Relaxed point defects in W2C (Pbcn)

Each is one defect in a periodic cell, named by the atoms that it adds and removes. Nearby atoms may have rearranged, and its site needn't be the most stable one. Unless it was free, the lattice is the bulk crystal's, which may come from another functional.

Cu in place of one W atom (C16CuW31), relaxed in r2SCAN:
48
Lattice="-4.7155 6.0794 5.2075 -4.7155 6.0794 -5.2075 -4.7155 -6.0794 -5.2075" pbc="T T T"
W -8.252 -0.749 -7.387
W -8.23 2.341 -7.38
C -7.082 0.762 -6.524
C -9.438 3.811 -6.484
W -5.933 5.268 -5.674
W -5.914 -3.766 -5.572
W -5.867 -0.749 -5.63
W -10.644 2.309 -5.628
W -5.914 2.29 -5.636
W -10.612 5.364 -5.629
W -8.276 0.763 -4.784
W -8.211 3.79 -4.776
C -4.655 -3.8 -3.909
C -7.065 -0.73 -3.902
C -9.436 2.302 -3.906
C -4.699 2.312 -3.903
C -11.791 5.38 -3.894
C -7.056 5.357 -3.897
W -5.917 -2.28 -2.998
W -5.852 0.749 -3.039
W -10.626 3.767 -3.008
W -5.908 3.799 -3.03
W -10.527 6.755 -2.991
W -5.82 6.842 -3.025
W -8.273 -0.705 -2.182
W -3.559 -0.736 -2.174
W -8.177 2.325 -2.218
W -3.495 2.289 -2.174
W -8.278 5.343 -2.171
W -8.213 8.379 -2.18
C -7.103 0.779 -1.287
C -2.329 0.755 -1.286
C -9.41 3.767 -1.294
C -4.711 3.775 -1.296
C -7.041 6.83 -1.313
C -9.402 9.863 -1.31
W -5.912 2.282 -0.457
W -5.857 5.332 -0.418
Cu -8.477 0.575 0.327
W -3.555 0.759 0.424
W -8.239 3.812 0.443
W -3.491 3.792 0.431
W -8.264 6.843 0.431
W -8.196 9.881 0.429
C -4.728 2.278 1.304
C -7.059 5.348 1.316
W -5.926 3.767 2.178
W -5.851 6.825 2.194

Cu in place of one C atom (C15CuW32), relaxed in r2SCAN:
48
Lattice="-4.7155 6.0794 5.2075 -4.7155 6.0794 -5.2075 -4.7155 -6.0794 -5.2075" pbc="T T T"
W -8.272 -0.739 -7.386
W -8.114 2.319 -7.213
C -7.026 0.701 -6.481
C -9.419 3.785 -6.459
W -6.032 -3.761 -5.806
W -5.862 -0.782 -5.616
W -10.632 2.278 -5.617
W -5.897 2.281 -5.617
W -5.874 5.341 -5.633
W -10.542 5.366 -5.601
W -8.276 0.738 -4.768
W -8.228 3.789 -4.744
Cu -4.716 -3.629 -3.906
C -7.085 -0.743 -3.907
C -9.431 2.286 -3.906
C -4.716 2.303 -3.906
C -11.781 5.347 -3.898
C -7.081 5.347 -3.913
W -10.634 3.789 -3.067
W -5.868 0.735 -3.032
W -5.927 3.775 -3.027
W -5.855 6.682 -2.954
W -10.56 6.819 -3.011
W -6.109 -2.2 -2.794
W -3.569 -0.782 -2.195
W -8.326 -0.727 -2.177
W -8.23 2.278 -2.194
W -3.534 2.281 -2.195
W -8.32 5.366 -2.21
W -8.219 8.386 -2.166
C -9.443 3.785 -1.352
C -7.06 0.748 -1.309
C -2.405 0.701 -1.33
C -4.696 3.787 -1.317
C -7.087 6.828 -1.295
C -9.451 9.867 -1.286
W -5.927 2.306 -0.438
W -5.821 5.353 -0.427
W -8.038 3.879 0.19
W -8.291 0.603 0.35
W -3.586 0.739 0.407
W -3.501 3.78 0.41
W -8.279 6.815 0.428
W -8.22 9.854 0.424
C -4.716 2.3 1.302
C -7.061 5.336 1.303
W -5.93 3.78 2.193
W -5.871 6.817 2.164

In in place of one W atom (C16InW31), relaxed in r2SCAN:
48
Lattice="-4.7155 6.0794 5.2075 -4.7155 6.0794 -5.2075 -4.7155 -6.0794 -5.2075" pbc="T T T"
W -8.23 -0.786 -7.361
W -8.238 2.337 -7.367
C -7.079 0.759 -6.528
C -9.422 3.803 -6.474
W -5.928 5.265 -5.672
W -5.97 -3.727 -5.58
W -5.865 -0.746 -5.645
W -10.637 2.293 -5.621
W -5.915 2.298 -5.646
W -10.575 5.334 -5.645
W -8.277 0.759 -4.801
W -8.203 3.776 -4.764
C -7.067 -0.72 -3.929
C -9.424 2.282 -3.901
C -4.712 2.311 -3.915
C -11.716 5.275 -3.869
C -7.058 5.362 -3.892
C -4.788 -3.666 -3.832
W -5.838 0.74 -3.075
W -5.949 -2.243 -2.962
W -10.62 3.732 -2.998
W -5.904 3.811 -3.031
W -10.546 6.779 -3.012
W -5.871 6.858 -2.991
W -8.282 -0.723 -2.216
W -3.549 -0.739 -2.18
W -8.161 2.332 -2.225
W -3.502 2.282 -2.186
W -8.288 5.338 -2.17
W -8.226 8.373 -2.177
C -7.01 0.751 -1.382
C -2.331 0.758 -1.283
C -9.408 3.764 -1.29
C -4.719 3.763 -1.299
C -7.061 6.823 -1.303
C -9.401 9.86 -1.312
W -5.913 2.282 -0.448
W -5.86 5.323 -0.431
In -8.427 0.688 0.383
W -3.56 0.752 0.431
W -3.497 3.802 0.424
W -8.26 6.839 0.433
W -8.182 9.833 0.421
W -8.25 3.826 0.455
C -4.727 2.286 1.303
C -7.055 5.349 1.31
W -5.914 3.781 2.173
W -5.851 6.816 2.193

In in place of one C atom (C15InW32), relaxed in r2SCAN:
48
Lattice="-4.7155 6.0794 5.2075 -4.7155 6.0794 -5.2075 -4.7155 -6.0794 -5.2075" pbc="T T T"
W -8.225 -0.765 -7.378
W -8.13 2.171 -7.083
C -6.944 0.62 -6.42
C -9.405 3.769 -6.403
W -6.017 -3.908 -5.936
W -10.635 2.251 -5.58
W -5.906 2.278 -5.583
W -5.921 5.315 -5.641
W -5.844 -0.885 -5.549
W -10.501 5.405 -5.532
W -8.235 0.737 -4.71
W -8.224 3.801 -4.718
In -4.716 -3.165 -3.906
C -7.109 -0.781 -3.852
C -9.431 2.27 -3.906
C -4.716 2.296 -3.906
C -11.809 5.353 -3.917
C -7.053 5.353 -3.894
W -10.638 3.801 -3.093
W -5.88 0.728 -3.017
W -5.9 3.783 -3
W -10.592 6.838 -3.011
W -5.831 6.754 -2.99
W -6.383 -2.112 -2.445
W -3.587 -0.885 -2.262
W -8.361 5.405 -2.279
W -8.449 -0.628 -2.161
W -8.227 2.251 -2.231
W -3.526 2.278 -2.228
W -8.305 8.313 -2.129
C -2.487 0.62 -1.392
C -9.457 3.769 -1.409
C -7.079 0.746 -1.286
C -4.658 3.787 -1.312
C -7.068 6.825 -1.318
C -9.489 9.867 -1.292
W -5.842 2.234 -0.474
W -5.697 5.452 -0.442
W -7.763 3.967 -0.158
W -8.316 0.674 0.387
W -3.554 0.759 0.408
W -3.468 3.743 0.413
W -8.267 6.808 0.413
W -8.247 9.863 0.396
C -7.038 5.298 1.248
C -4.716 2.294 1.302
W -5.912 6.816 2.106
W -5.963 3.743 2.19

Si in place of one W atom (C16SiW31), relaxed in r2SCAN:
48
Lattice="-4.7155 6.0794 5.2075 -4.7155 6.0794 -5.2075 -4.7155 -6.0794 -5.2075" pbc="T T T"
W -8.205 2.345 -7.359
W -8.259 -0.777 -7.33
C -7.081 0.756 -6.514
C -9.442 3.813 -6.504
W -5.878 -3.792 -5.608
W -5.866 -0.749 -5.629
W -10.644 2.306 -5.644
W -5.907 2.283 -5.637
W -10.617 5.34 -5.647
W -5.836 5.334 -5.638
W -8.288 0.752 -4.782
W -8.209 3.791 -4.786
C -4.553 -3.862 -3.958
C -7.048 -0.736 -3.902
C -9.451 2.329 -3.919
C -4.733 2.285 -3.879
C -11.882 5.437 -3.934
C -7.053 5.354 -3.91
W -5.885 -2.321 -3.058
W -10.665 3.833 -3.061
W -5.809 6.837 -3.058
W -5.895 0.754 -2.963
W -5.921 3.795 -3.026
W -10.534 6.777 -2.999
W -8.264 -0.754 -2.186
W -3.569 -0.716 -2.178
W -8.211 2.345 -2.231
W -3.507 2.293 -2.167
W -8.283 5.351 -2.18
W -8.206 8.368 -2.181
C -2.326 0.752 -1.292
C -9.428 3.788 -1.319
C -4.742 3.756 -1.28
C -7.04 6.826 -1.323
C -9.421 9.841 -1.317
C -7.23 0.787 -1.172
W -5.943 2.284 -0.418
W -5.859 5.336 -0.43
Si -8.5 0.45 0.33
W -3.552 0.749 0.416
W -8.233 3.845 0.429
W -3.492 3.786 0.432
W -8.277 6.836 0.436
W -8.217 9.844 0.433
C -4.717 2.279 1.302
C -7.052 5.355 1.32
W -5.925 3.774 2.172
W -5.862 6.849 2.172

Si in place of one C atom (C15SiW32), relaxed in r2SCAN:
48
Lattice="-4.7155 6.0794 5.2075 -4.7155 6.0794 -5.2075 -4.7155 -6.0794 -5.2075" pbc="T T T"
W -8.277 -0.727 -7.39
W -8.037 2.508 -7.071
C -7.065 0.742 -6.509
C -9.49 3.844 -6.457
W -5.969 -3.752 -5.665
W -5.91 5.261 -5.657
W -5.876 -0.755 -5.636
W -5.822 2.233 -5.629
W -10.672 2.318 -5.608
W -10.556 5.395 -5.619
W -8.293 0.747 -4.782
W -8.28 3.798 -4.718
C -7.064 -0.733 -3.929
C -9.458 2.291 -3.891
C -4.691 2.317 -3.865
C -7.102 5.32 -3.917
C -11.797 5.369 -3.908
Si -4.449 -3.879 -3.825
W -5.843 0.754 -3.057
W -5.983 -2.267 -2.962
W -10.653 3.803 -3.036
W -5.941 3.767 -3.018
W -5.954 6.729 -2.986
W -10.559 6.806 -3.013
W -8.272 -0.792 -2.22
W -3.587 -0.712 -2.194
W -8.228 2.291 -2.185
W -3.49 2.314 -2.156
W -8.323 5.367 -2.186
W -8.227 8.362 -2.187
C -7.029 0.765 -1.352
C -2.364 0.728 -1.295
C -9.453 3.785 -1.333
C -4.71 3.807 -1.315
C -7.092 6.833 -1.269
C -9.42 9.85 -1.295
W -5.922 2.336 -0.454
W -5.814 5.38 -0.421
W -8.383 0.435 0.157
W -8.135 3.914 0.27
W -3.577 0.756 0.416
W -3.502 3.793 0.418
W -8.263 6.831 0.447
W -8.185 9.828 0.425
C -4.737 2.301 1.287
C -7.038 5.36 1.316
W -5.912 3.801 2.187
W -5.862 6.825 2.198

Ge in place of one W atom (C16GeW31), relaxed in r2SCAN:
48
Lattice="-4.7155 6.0794 5.2075 -4.7155 6.0794 -5.2075 -4.7155 -6.0794 -5.2075" pbc="T T T"
W -8.221 2.34 -7.369
W -8.24 -0.803 -7.337
C -7.085 0.757 -6.526
C -9.419 3.807 -6.486
W -10.592 5.322 -5.652
W -5.926 -3.753 -5.594
W -5.862 -0.742 -5.643
W -10.635 2.297 -5.633
W -5.904 2.291 -5.646
W -5.831 5.343 -5.631
W -8.282 0.755 -4.796
W -8.19 3.78 -4.774
C -4.72 -3.711 -3.868
C -7.063 -0.728 -3.924
C -9.423 2.304 -3.914
C -4.716 2.3 -3.899
C -11.789 5.327 -3.903
C -7.05 5.361 -3.901
W -5.928 -2.265 -2.996
W -5.849 0.739 -3.044
W -10.631 3.769 -3.025
W -5.909 3.799 -3.024
W -10.562 6.776 -3.023
W -5.836 6.85 -3.022
W -8.267 -0.727 -2.207
W -3.55 -0.722 -2.172
W -8.188 2.325 -2.216
W -3.501 2.291 -2.173
W -8.289 5.356 -2.18
W -8.218 8.37 -2.18
C -7.083 0.743 -1.321
C -2.322 0.761 -1.282
C -4.748 3.743 -1.277
C -9.409 3.779 -1.304
C -7.047 6.826 -1.318
C -9.406 9.866 -1.307
W -5.966 2.269 -0.425
W -5.859 5.331 -0.431
Ge -8.452 0.618 0.399
W -3.558 0.751 0.426
W -8.243 3.837 0.444
W -3.494 3.786 0.425
W -8.261 6.836 0.433
W -8.197 9.84 0.432
C -4.736 2.279 1.301
C -7.05 5.352 1.317
W -5.912 3.784 2.177
W -5.851 6.838 2.179

Ge in place of one C atom (C15GeW32), relaxed in r2SCAN:
48
Lattice="-4.7155 6.0794 5.2075 -4.7155 6.0794 -5.2075 -4.7155 -6.0794 -5.2075" pbc="T T T"
W -8.249 -0.753 -7.383
W -8.136 2.258 -7.156
C -6.993 0.679 -6.459
C -9.4 3.789 -6.424
W -6.004 -3.819 -5.861
W -5.87 -0.809 -5.601
W -10.635 2.268 -5.584
W -5.897 2.29 -5.6
W -5.887 5.328 -5.633
W -10.528 5.38 -5.592
W -8.263 0.739 -4.751
W -8.216 3.798 -4.73
Ge -4.71 -3.482 -3.906
C -7.088 -0.762 -3.884
C -9.425 2.283 -3.904
C -4.712 2.297 -3.904
C -11.777 5.355 -3.904
C -7.074 5.356 -3.903
W -10.635 3.797 -3.078
W -5.857 0.719 -3.029
W -5.905 3.79 -3.027
W -5.862 6.74 -2.971
W -10.57 6.836 -3.014
W -6.206 -2.189 -2.659
W -3.551 -0.809 -2.207
W -8.358 -0.685 -2.163
W -8.216 2.268 -2.223
W -3.526 2.288 -2.208
W -8.324 5.38 -2.215
W -8.253 8.356 -2.144
C -9.451 3.79 -1.383
C -2.428 0.679 -1.348
C -7.055 0.752 -1.31
C -4.69 3.793 -1.321
C -7.081 6.832 -1.29
C -9.446 9.872 -1.279
W -5.883 2.277 -0.455
W -5.777 5.396 -0.436
W -7.929 3.893 0.059
W -8.273 0.66 0.372
W -3.566 0.757 0.415
W -3.493 3.773 0.4
W -8.279 6.799 0.429
W -8.231 9.869 0.427
C -4.71 2.309 1.304
C -7.049 5.318 1.285
W -5.927 3.774 2.207
W -5.872 6.817 2.153

Hf in place of one W atom (C16HfW31), relaxed in r2SCAN:
48
Lattice="-4.7155 6.0794 5.2075 -4.7155 6.0794 -5.2075 -4.7155 -6.0794 -5.2075" pbc="T T T"
W -8.247 -0.768 -7.36
W -8.222 2.317 -7.372
C -7.071 0.747 -6.512
C -9.423 3.789 -6.492
W -5.957 -3.751 -5.603
W -5.859 -0.747 -5.633
W -10.64 2.296 -5.625
W -5.91 2.289 -5.641
W -10.574 5.331 -5.638
W -5.896 5.302 -5.647
W -8.275 0.754 -4.79
W -8.217 3.782 -4.772
C -4.754 -3.724 -3.867
C -7.065 -0.726 -3.919
C -9.429 2.293 -3.903
C -4.715 2.311 -3.908
C -11.752 5.305 -3.887
C -7.069 5.35 -3.897
W -5.919 -2.263 -3.005
W -5.851 0.75 -3.046
W -10.631 3.767 -3.02
W -5.911 3.808 -3.026
W -10.553 6.805 -3.011
W -5.881 6.843 -3.011
W -8.285 -0.747 -2.208
W -3.559 -0.741 -2.183
W -8.183 2.325 -2.205
W -3.507 2.286 -2.184
W -8.283 5.328 -2.172
W -8.227 8.375 -2.175
C -7.037 0.742 -1.351
C -2.346 0.747 -1.294
C -9.426 3.767 -1.297
C -4.709 3.775 -1.299
C -7.07 6.82 -1.299
C -9.424 9.86 -1.31
W -5.896 2.293 -0.439
W -5.862 5.329 -0.432
Hf -8.309 0.741 0.413
W -3.563 0.748 0.428
W -8.244 3.825 0.443
W -3.495 3.794 0.429
W -8.268 6.835 0.429
W -8.201 9.843 0.419
C -4.719 2.295 1.304
C -7.055 5.352 1.308
W -5.928 3.775 2.176
W -5.85 6.818 2.195

Hf in place of one C atom (C15HfW32), relaxed in r2SCAN:
48
Lattice="-4.7155 6.0794 5.2075 -4.7155 6.0794 -5.2075 -4.7155 -6.0794 -5.2075" pbc="T T T"
W -8.289 -0.853 -7.327
W -8.423 2.015 -7.085
C -9.485 3.742 -6.461
C -6.998 0.624 -6.433
W -5.936 5.274 -5.674
W -6.007 -3.816 -5.623
W -5.866 -0.873 -5.556
W -5.923 2.26 -5.645
W -10.642 5.268 -5.558
W -10.772 2.349 -5.539
W -8.27 3.77 -4.768
W -13.145 6.564 -4.773
W -8.069 0.877 -4.592
C -7.066 -0.811 -3.864
C -4.778 2.239 -3.888
C -7.082 5.351 -3.937
C -9.454 2.307 -3.842
C -11.817 5.269 -3.841
W -5.96 3.784 -3.142
W -10.743 6.937 -3.063
W -5.902 6.919 -3.079
W -5.833 0.655 -2.962
W -6.065 -2.362 -2.89
W -10.649 3.76 -2.94
W -8.58 5.482 -2.49
W -8.3 -0.834 -2.173
W -8.283 8.268 -2.161
W -3.62 -0.778 -2.129
W -8.29 2.193 -2.07
W -3.6 2.299 -2.123
C -7.149 0.635 -1.256
C -2.433 0.74 -1.3
C -7.099 6.638 -1.314
C -9.445 9.817 -1.287
C -9.328 3.771 -1.184
C -5.008 3.897 -1.215
W -7.151 4.327 -0.801
W -5.901 2.073 -0.443
W -5.414 5.84 -0.141
W -3.581 0.797 0.404
W -3.556 3.777 0.402
W -8.267 6.809 0.455
W -8.274 9.803 0.468
Hf -8.484 3.167 0.987
C -4.757 2.314 1.307
C -7.162 5.229 1.253
W -5.923 3.84 2.159
W -5.922 6.855 2.246

Ta in place of one W atom (C16TaW31), relaxed in r2SCAN:
48
Lattice="-4.7155 6.0794 5.2075 -4.7155 6.0794 -5.2075 -4.7155 -6.0794 -5.2075" pbc="T T T"
W -8.263 -0.756 -7.37
W -8.217 2.305 -7.378
C -7.069 0.742 -6.508
C -9.424 3.784 -6.501
W -5.933 -3.77 -5.62
W -5.859 -0.747 -5.63
W -10.637 2.296 -5.627
W -5.914 2.29 -5.635
W -10.576 5.331 -5.633
W -5.866 5.326 -5.634
W -8.276 0.752 -4.785
W -8.217 3.788 -4.777
C -4.727 -3.75 -3.887
C -7.065 -0.731 -3.911
C -9.427 2.302 -3.904
C -4.715 2.307 -3.904
C -11.773 5.328 -3.898
C -7.065 5.348 -3.901
W -5.915 -2.279 -3.019
W -5.857 0.751 -3.03
W -10.635 3.784 -3.027
W -5.917 3.796 -3.023
W -10.568 6.822 -3.02
W -5.869 6.837 -3.019
W -8.279 -0.75 -2.193
W -3.561 -0.742 -2.181
W -8.204 2.309 -2.191
W -3.505 2.291 -2.18
W -8.279 5.33 -2.178
W -8.223 8.373 -2.177
C -7.057 0.739 -1.321
C -2.348 0.743 -1.297
C -9.426 3.775 -1.3
C -4.712 3.776 -1.298
C -7.07 6.819 -1.3
C -9.427 9.857 -1.305
W -5.909 2.294 -0.426
W -5.861 5.332 -0.428
Ta -8.293 0.742 0.416
W -3.56 0.749 0.427
W -8.23 3.808 0.434
W -3.499 3.792 0.426
W -8.272 6.832 0.426
W -8.213 9.857 0.423
C -4.714 2.301 1.304
C -7.062 5.349 1.306
W -5.922 3.785 2.18
W -5.857 6.827 2.186

Ta in place of one C atom (C15TaW32), relaxed in r2SCAN:
48
Lattice="-4.7155 6.0794 5.2075 -4.7155 6.0794 -5.2075 -4.7155 -6.0794 -5.2075" pbc="T T T"
W -8.297 -0.839 -7.324
W -8.403 2.061 -7.125
C -7.012 0.637 -6.441
C -9.494 3.745 -6.448
W -5.926 5.279 -5.667
W -6.004 -3.813 -5.615
W -5.868 -0.863 -5.564
W -5.919 2.263 -5.648
W -10.648 5.266 -5.556
W -10.769 2.344 -5.543
W -8.271 3.776 -4.76
W -8.066 0.877 -4.599
C -7.062 -0.813 -3.867
C -4.771 2.239 -3.889
C -7.073 5.35 -3.931
C -9.455 2.304 -3.842
C -11.828 5.271 -3.84
W -5.962 3.766 -3.14
W -10.729 6.918 -3.056
W -5.9 6.91 -3.066
W -5.83 0.656 -2.964
W -6.032 -2.362 -2.91
W -10.654 3.759 -2.942
W -8.569 5.479 -2.481
W -8.303 -0.824 -2.18
W -8.28 8.272 -2.162
W -3.622 -0.8 -2.138
W -8.287 2.199 -2.077
W -3.599 2.298 -2.12
C -7.146 0.636 -1.264
C -2.438 0.731 -1.297
C -7.09 6.638 -1.308
C -9.447 9.823 -1.299
C -9.327 3.774 -1.176
C -5.011 3.899 -1.212
W -7.154 4.326 -0.775
W -5.895 2.07 -0.448
W -5.413 5.831 -0.118
W -8.413 0.526 0.439
W -3.579 0.791 0.407
W -3.555 3.77 0.408
W -8.262 6.819 0.458
W -8.27 9.802 0.463
Ta -8.509 3.153 0.951
C -4.761 2.308 1.311
C -7.192 5.211 1.252
W -5.963 3.806 2.168
W -5.925 6.861 2.256
